Relaxed structures: P4/mmm TiAl(101) on Pm-3m ScRh3(111)

2 cells of TiAl(101) on 1 of ScRh3(111), with [1-1-1] along [10-1]; the film is strained by −2.0% and −3.5% in the plane and +1.1% along its normal. The learned potential PET-MAD placed the film on the substrate, for up to three pairs of terminations. DFT then relaxed up to 6 Å on each side of the interface, with the rest of the substrate held and the rest of the film rigid, and the same atoms of each slab alone.

The interface (10 Al, 18 Rh, 6 Sc and 10 Ti atoms), relaxed in r2SCAN+rVV10:
44
Lattice="5.5025 0 0 -2.7513 4.7653 0 0 0 35.84" pbc="T T F"
Sc 2.754 1.59 6.523
Rh 0.002 1.598 6.609
Rh -1.369 3.971 6.606
Rh 1.371 3.97 6.606
Rh 1.388 0.804 8.764
Rh 4.114 0.802 8.767
Sc -0.002 3.181 8.8
Rh 2.75 3.162 8.765
Sc 0 0 11.008
Rh 2.751 0 11.008
Rh -1.376 2.383 11.008
Rh 1.376 2.383 11.008
Sc 2.752 1.587 13.23
Rh 0.006 1.604 13.256
Rh -1.353 3.962 13.255
Rh 1.371 3.961 13.259
Rh 1.391 0.803 15.459
Rh 4.108 0.81 15.471
Rh 2.758 3.153 15.469
Sc -0.001 3.178 15.561
Sc 2.746 4.76 17.498
Rh 2.75 0.035 17.876
Rh 1.411 2.363 17.87
Rh 4.106 2.365 17.87
Ti 0.077 3.215 19.794
Ti 1.47 0.843 20.012
Al 4.191 0.837 19.953
Al 2.824 3.203 19.953
Al 0.051 1.627 22.261
Ti 2.805 1.613 22.302
Al -1.313 3.988 22.26
Ti 1.442 4.005 22.257
Ti 0.037 0.016 24.6
Al 2.788 0.016 24.6
Ti -1.339 2.399 24.6
Al 1.412 2.399 24.6
Ti 1.398 0.803 26.911
Al 4.149 0.803 26.931
Ti 0.023 3.186 26.911
Al 2.773 3.186 26.931
Ti 2.764 1.592 29.216
Ti 1.388 3.974 29.216
Al 0.001 1.584 29.355
Al -1.375 3.967 29.355

The strained slab of P4/mmm TiAl(101) alone (10 Al and 10 Ti atoms), relaxed in r2SCAN+rVV10:
20
Lattice="5.5025 0 0 -2.7513 4.7653 0 0 0 23.04" pbc="T T F"
Al 4.233 0.854 6.789
Al 2.857 3.237 6.789
Ti 1.473 0.85 6.935
Ti 0.097 3.233 6.935
Al 0.072 1.632 9.193
Ti 2.834 1.637 9.2
Al -1.303 4.015 9.193
Ti 1.458 4.02 9.2
Ti 0.051 0.037 11.522
Al 2.803 0.037 11.522
Ti -1.324 2.42 11.522
Al 1.427 2.42 11.522
Ti 1.413 0.824 13.834
Ti 0.037 3.207 13.834
Al 4.164 0.824 13.854
Al 2.788 3.207 13.854
Ti 2.778 1.612 16.139
Ti 1.403 3.995 16.139
Al 0.016 1.605 16.277
Al -1.36 3.987 16.277
